Relaxed point defects in Ti2V3C4 (C2/m)

Each is one defect in a periodic cell, named by the atoms that it adds and removes. Nearby atoms may have rearranged, and its site needn't be the most stable one. Unless it was free, the lattice is the bulk crystal's, which may come from another functional.

O in place of one C atom (C31OTi16V24), relaxed in r2SCAN:
72
Lattice="3.5016 -5.9184 -6.3747 -7.0033 0 12.7494 -9.797 0 0.0087" pbc="T T T"
C -2.784 -5.916 -5.695
V 0.803 -5.916 -5.202
C -0.458 -4.435 -4.473
O -5.411 -5.916 -4.407
Ti -1.747 -5.916 -3.878
Ti -6.653 -4.419 -3.87
Ti -4.534 -5.916 -2.485
Ti 0.367 -4.439 -2.494
Ti -4.536 -2.95 -2.484
C -0.937 -5.916 -1.896
C -5.826 -4.441 -1.903
C -0.927 -2.956 -1.898
V -7.084 -5.916 -1.163
V -2.184 -4.431 -1.156
V -7.084 -2.959 -1.16
V -2.184 -1.474 -1.149
C -3.545 -5.917 -0.63
C -8.444 -4.442 -0.621
C -3.543 -2.956 -0.625
C -8.439 -1.484 -0.615
V -0.009 -5.916 -0.001
V -4.911 -4.432 0.004
V -9.791 -2.954 0.01
V -4.87 -1.472 -0.001
C -6.25 -5.916 0.63
C -1.353 -4.437 0.628
C -6.245 -2.959 0.635
C -1.342 -1.474 0.633
V -2.718 -5.916 1.152
V -7.619 -4.458 1.163
V -2.703 -2.959 1.161
V -7.563 -1.576 1.155
C -8.87 -5.916 1.902
C -3.96 -4.437 1.9
C -8.854 -2.958 1.911
C -3.959 -1.479 1.902
Ti -5.247 -5.917 2.505
Ti -10.156 -4.433 2.501
Ti -5.246 -2.96 2.5
Ti -10.155 -1.496 2.504
Ti -8.047 -5.916 3.893
Ti -3.13 -4.43 3.884
Ti -8.038 -2.964 3.891
Ti -3.135 -1.476 3.881
C -4.42 -5.917 4.48
C -9.33 -4.442 4.488
C -4.428 -2.958 4.477
C -9.328 -1.474 4.471
V -5.686 -4.44 5.226
V -10.586 -2.956 5.214
V -5.685 -1.483 5.219
V -10.594 -5.917 5.253
C -7.044 -2.958 5.75
C -7.044 -5.916 5.755
C -11.94 -4.43 5.759
C -11.946 -1.472 5.754
V -3.527 -5.916 6.319
V -8.373 -4.442 6.374
V -13.293 -2.961 6.385
V -8.413 -1.482 6.378
C -4.844 -4.44 7.008
C -9.747 -2.956 7.01
C -4.854 -1.477 7.003
V -11.065 -4.34 7.529
V -6.206 -2.955 7.535
V -11.121 -1.458 7.537
C -12.356 -2.957 8.285
C -7.462 -1.478 8.274
Ti -8.748 -2.955 8.875
Ti -13.658 -1.481 8.875
Ti -6.632 -1.485 10.259
C -12.832 -1.472 10.862

B in place of one C atom (BC31Ti16V24), relaxed in r2SCAN:
72
Lattice="3.5016 -5.9184 -6.3747 -7.0033 0 12.7494 -9.797 0 0.0087" pbc="T T T"
B -2.751 -5.916 -5.729
V 0.797 -5.916 -5.213
C -5.362 -5.916 -4.473
C -0.449 -4.435 -4.468
Ti -6.654 -4.437 -3.875
Ti -1.722 -5.916 -3.829
Ti -4.534 -5.916 -2.493
Ti 0.374 -4.431 -2.484
Ti -4.537 -2.959 -2.49
C -0.915 -5.916 -1.883
C -5.829 -4.438 -1.894
C -0.932 -2.957 -1.895
V -7.081 -5.916 -1.152
V -2.184 -4.439 -1.151
V -7.086 -2.957 -1.152
V -2.19 -1.478 -1.151
C -3.54 -5.916 -0.628
C -8.438 -4.438 -0.616
C -3.538 -2.96 -0.627
C -8.443 -1.481 -0.619
V -9.792 -5.916 0.014
V -4.896 -4.437 0.003
V -0.003 -2.959 0.001
V -4.879 -1.494 -0.001
C -6.248 -5.916 0.634
C -1.351 -4.439 0.632
C -6.249 -2.961 0.634
C -1.351 -1.478 0.631
V -2.708 -5.916 1.159
V -7.602 -4.44 1.164
V -2.704 -2.962 1.163
V -7.616 -1.505 1.169
C -8.858 -5.916 1.908
C -3.963 -4.437 1.902
C -8.867 -2.961 1.905
C -3.951 -1.48 1.907
Ti -5.255 -5.916 2.496
Ti -10.157 -4.44 2.5
Ti -5.252 -2.951 2.495
Ti -10.156 -1.477 2.5
Ti -8.044 -5.916 3.893
Ti -3.145 -4.436 3.884
Ti -8.039 -2.956 3.884
Ti -3.128 -1.483 3.891
C -4.436 -5.916 4.478
C -9.332 -4.435 4.483
C -4.433 -2.958 4.479
C -9.33 -1.476 4.481
V -10.614 -5.916 5.181
V -5.692 -4.436 5.224
V -10.587 -2.958 5.223
V -5.686 -1.476 5.223
C -7.041 -5.916 5.749
C -7.04 -2.954 5.748
C -11.945 -4.433 5.756
C -11.939 -1.477 5.759
V -13.293 -5.916 6.384
V -8.38 -4.42 6.374
V -3.504 -2.955 6.375
V -8.398 -1.478 6.378
C -4.853 -4.436 7.005
C -9.751 -2.954 7.008
C -4.852 -1.475 7.007
V -11.118 -4.409 7.543
V -6.205 -2.952 7.537
V -11.103 -1.475 7.539
C -12.369 -2.954 8.28
C -7.465 -1.477 8.276
Ti -8.754 -2.964 8.87
Ti -13.659 -1.474 8.875
Ti -6.647 -1.479 10.259
C -12.834 -1.479 10.858

P in place of one C atom (C31PTi16V24), relaxed in r2SCAN:
72
Lattice="3.5016 -5.9184 -6.3747 -7.0033 0 12.7494 -9.797 0 0.0087" pbc="T T T"
P -2.776 -5.916 -5.614
V 0.818 -5.917 -5.22
C -5.388 -5.917 -4.48
C -0.41 -4.422 -4.458
Ti -6.677 -4.438 -3.87
Ti -1.608 -5.917 -3.725
Ti -4.534 -5.916 -2.515
Ti 0.405 -4.412 -2.474
Ti -4.547 -2.96 -2.501
C -5.829 -4.442 -1.898
C -0.927 -2.959 -1.902
C -0.866 -5.916 -1.841
V -7.076 -5.917 -1.157
V -2.177 -4.436 -1.154
V -7.08 -2.966 -1.154
V -2.177 -1.474 -1.163
C -3.537 -5.916 -0.639
C -8.437 -4.447 -0.609
C -3.522 -2.982 -0.647
C -8.466 -1.505 -0.628
V -9.793 -5.916 0.021
V -4.9 -4.45 -0.004
V -0.024 -2.974 -0.004
V -4.782 -1.557 -0.041
C -6.246 -5.917 0.629
C -1.354 -4.448 0.632
C -6.248 -2.975 0.629
C -1.35 -1.482 0.62
V -2.716 -5.916 1.152
V -7.618 -4.464 1.17
V -2.696 -2.977 1.16
V -7.724 -1.645 1.184
C -8.872 -5.916 1.915
C -3.966 -4.44 1.895
C -8.913 -3.002 1.921
C -3.912 -1.493 1.917
Ti -5.258 -5.917 2.49
Ti -10.179 -4.454 2.514
Ti -5.245 -2.952 2.489
Ti -10.179 -1.476 2.504
Ti -8.045 -5.916 3.888
Ti -3.148 -4.439 3.878
Ti -8.048 -2.954 3.874
Ti -3.097 -1.502 3.901
C -4.436 -5.916 4.471
C -9.327 -4.43 4.485
C -4.428 -2.955 4.472
C -9.33 -1.472 4.476
V -10.648 -5.916 5.139
V -5.678 -4.441 5.211
V -10.582 -2.948 5.221
V -5.679 -1.478 5.22
C -7.027 -5.917 5.741
C -11.968 -4.41 5.747
C -7.024 -2.933 5.728
C -11.939 -1.467 5.766
V -8.283 -4.357 6.333
V -3.501 -5.917 6.374
V -3.525 -2.941 6.371
V -8.402 -1.465 6.371
C -4.852 -4.432 6.995
C -9.75 -2.94 7.004
C -4.856 -1.467 7.007
V -6.198 -2.938 7.535
V -11.12 -1.451 7.545
V -11.226 -4.269 7.559
C -12.414 -2.912 8.296
C -7.468 -1.474 8.27
Ti -8.747 -2.963 8.864
Ti -13.681 -1.46 8.888
Ti -6.65 -1.476 10.253
C -12.829 -1.485 10.859

N in place of one C atom (C31NTi16V24), relaxed in r2SCAN:
72
Lattice="3.5016 -5.9184 -6.3747 -7.0033 0 12.7494 -9.797 0 0.0087" pbc="T T T"
C -0.463 -4.438 -4.474
Ti -6.637 -4.447 -3.883
Ti 0.361 -4.439 -2.492
Ti -4.539 -2.955 -2.484
C -5.831 -4.441 -1.9
C -0.933 -2.959 -1.897
V -2.188 -4.437 -1.157
V -7.085 -2.958 -1.151
V -2.184 -1.477 -1.151
C -8.444 -4.44 -0.622
C -3.546 -2.958 -0.624
C -8.443 -1.481 -0.62
V -4.904 -4.437 0.002
V -0.001 -2.96 0
V -4.893 -1.477 0.005
C -1.355 -4.439 0.628
C -6.255 -2.955 0.637
C -1.35 -1.479 0.632
C -6.261 0 0.647
V -7.615 -4.443 1.163
V -2.71 -2.96 1.16
V -7.609 -1.496 1.164
V -2.708 0 1.165
C -3.966 -4.438 1.9
C -8.863 -2.956 1.908
C -3.964 -1.481 1.901
N -8.882 0 1.924
Ti -10.157 -4.437 2.499
Ti -5.257 -2.959 2.496
Ti -10.139 -1.471 2.491
Ti -5.254 0 2.496
Ti -3.142 -4.438 3.886
Ti -8.041 -2.964 3.89
Ti -3.141 -1.48 3.883
Ti -8.044 0 3.874
C -9.334 -4.44 4.485
C -4.434 -2.96 4.478
C -9.333 -1.478 4.475
C -4.436 0 4.478
V -5.686 -4.442 5.224
V -10.587 -2.96 5.224
V -5.689 -1.481 5.217
V -10.588 0 5.219
C -7.05 0 5.743
C -11.945 -4.437 5.754
C -7.047 -2.96 5.75
C -11.946 -1.479 5.753
V -8.395 -4.441 6.379
V -3.502 -2.958 6.374
V -8.405 -1.481 6.377
V -3.505 0 6.374
C -4.852 -4.44 7.007
C -9.757 -2.964 7.011
C -4.856 -1.479 7.003
C -9.756 0 7.007
V -11.11 -4.423 7.539
V -6.212 -2.958 7.535
V -11.116 -1.476 7.538
V -6.218 0 7.528
C -12.365 -2.962 8.283
C -7.467 -1.48 8.275
C -12.368 0 8.279
Ti -8.758 -2.96 8.871
Ti -13.658 -1.481 8.873
Ti -8.757 0 8.872
Ti -6.643 -1.48 10.261
Ti -11.544 0 10.265
C -12.835 -1.478 10.859
C -7.934 0 10.854
V -14.088 0 11.606
C -10.549 0 12.128
V -7.005 0 12.741

As in place of one C atom (AsC31Ti16V24), relaxed in r2SCAN:
72
Lattice="3.5016 -5.9184 -6.3747 -7.0033 0 12.7494 -9.797 0 0.0087" pbc="T T T"
As -2.781 -5.916 -5.583
V 0.822 -5.917 -5.222
C -5.388 -5.917 -4.487
C -0.4 -4.419 -4.457
Ti -6.685 -4.44 -3.869
Ti -1.563 -5.916 -3.678
Ti -4.533 -5.917 -2.524
Ti 0.42 -4.403 -2.471
Ti -4.55 -2.961 -2.506
C -5.828 -4.444 -1.9
C -0.926 -2.962 -1.905
C -0.84 -5.916 -1.82
V -7.073 -5.917 -1.159
V -2.173 -4.439 -1.153
V -7.08 -2.967 -1.154
V -2.173 -1.475 -1.166
C -3.513 -2.994 -0.657
C -3.535 -5.916 -0.643
C -8.436 -4.45 -0.605
C -8.473 -1.512 -0.629
V -4.746 -1.586 -0.057
V -9.79 -5.916 0.025
V -4.899 -4.455 -0.008
V -0.034 -2.981 -0.005
C -6.244 -5.917 0.628
C -1.355 -4.452 0.635
C -6.249 -2.975 0.629
C -1.351 -1.484 0.618
V -2.718 -5.916 1.151
V -7.621 -4.473 1.172
V -2.694 -2.983 1.16
V -7.761 -1.695 1.187
C -8.874 -5.916 1.92
C -3.967 -4.441 1.893
C -8.933 -3.02 1.926
C -3.902 -1.495 1.918
Ti -5.26 -5.917 2.489
Ti -10.189 -4.46 2.519
Ti -5.243 -2.95 2.486
Ti -10.186 -1.475 2.506
Ti -8.05 -5.916 3.892
Ti -3.152 -4.438 3.877
Ti -8.051 -2.954 3.869
Ti -3.081 -1.512 3.904
C -4.44 -5.916 4.469
C -9.327 -4.429 4.491
C -4.428 -2.953 4.47
C -9.33 -1.471 4.474
V -10.678 -5.916 5.092
V -5.675 -4.44 5.209
V -10.581 -2.948 5.22
V -5.675 -1.476 5.221
C -7.025 -5.917 5.738
C -11.975 -4.403 5.746
C -7.014 -2.92 5.717
C -11.937 -1.464 5.77
V -8.247 -4.329 6.317
V -3.501 -5.917 6.374
V -3.535 -2.933 6.369
V -8.401 -1.459 6.367
C -4.852 -4.431 6.993
C -9.75 -2.94 7.004
C -4.857 -1.463 7.009
V -6.195 -2.932 7.535
V -11.123 -1.441 7.547
V -11.263 -4.22 7.562
C -12.434 -2.894 8.301
C -7.469 -1.473 8.268
Ti -8.745 -2.965 8.86
Ti -13.691 -1.455 8.894
Ti -6.654 -1.477 10.252
C -12.828 -1.485 10.865

Se in place of one C atom (C31SeTi16V24), relaxed in r2SCAN:
72
Lattice="3.5016 -5.9184 -6.3747 -7.0033 0 12.7494 -9.797 0 0.0087" pbc="T T T"
Se -2.773 -5.916 -5.594
V 0.82 -5.917 -5.221
C -5.381 -5.917 -4.484
C -0.401 -4.417 -4.457
Ti -6.691 -4.441 -3.868
Ti -1.56 -5.916 -3.681
Ti -4.544 -5.917 -2.514
Ti 0.418 -4.402 -2.471
Ti -4.55 -2.966 -2.509
C -5.833 -4.443 -1.898
C -0.926 -2.963 -1.904
C -0.841 -5.916 -1.82
V -7.077 -5.917 -1.155
V -2.175 -4.438 -1.152
V -7.076 -2.962 -1.153
V -2.17 -1.475 -1.166
C -3.508 -3.002 -0.663
C -3.536 -5.916 -0.64
C -8.436 -4.449 -0.604
C -8.48 -1.513 -0.633
V -4.723 -1.608 -0.065
V -9.791 -5.916 0.025
V -4.9 -4.46 -0.005
V -0.032 -2.982 -0.005
C -6.247 -5.917 0.631
C -1.354 -4.453 0.636
C -6.248 -2.96 0.632
C -1.351 -1.484 0.618
V -2.718 -5.916 1.156
V -7.623 -4.468 1.173
V -2.69 -2.986 1.162
V -7.78 -1.688 1.188
C -8.872 -5.916 1.919
C -3.967 -4.443 1.893
C -8.934 -3.021 1.928
C -3.903 -1.497 1.918
Ti -5.261 -5.916 2.49
Ti -10.186 -4.459 2.522
Ti -5.241 -2.956 2.486
Ti -10.193 -1.474 2.507
Ti -8.047 -5.916 3.892
Ti -3.152 -4.439 3.877
Ti -8.052 -2.948 3.866
Ti -3.084 -1.512 3.904
C -4.441 -5.916 4.469
C -9.321 -4.426 4.491
C -4.427 -2.952 4.47
C -9.334 -1.471 4.477
V -10.686 -5.916 5.077
V -5.671 -4.44 5.209
V -10.578 -2.952 5.222
V -5.676 -1.477 5.223
C -7.029 -5.917 5.741
C -11.982 -4.401 5.741
C -7.01 -2.912 5.712
C -11.938 -1.466 5.771
V -8.223 -4.307 6.31
V -3.504 -5.917 6.371
V -3.534 -2.933 6.369
V -8.401 -1.454 6.369
C -4.852 -4.431 6.992
C -9.749 -2.955 7.007
C -4.855 -1.461 7.011
V -6.191 -2.929 7.537
V -11.125 -1.447 7.547
V -11.282 -4.227 7.563
C -12.436 -2.894 8.302
C -7.468 -1.471 8.268
Ti -8.742 -2.958 8.861
Ti -13.688 -1.456 8.897
Ti -6.653 -1.476 10.252
C -12.823 -1.488 10.865
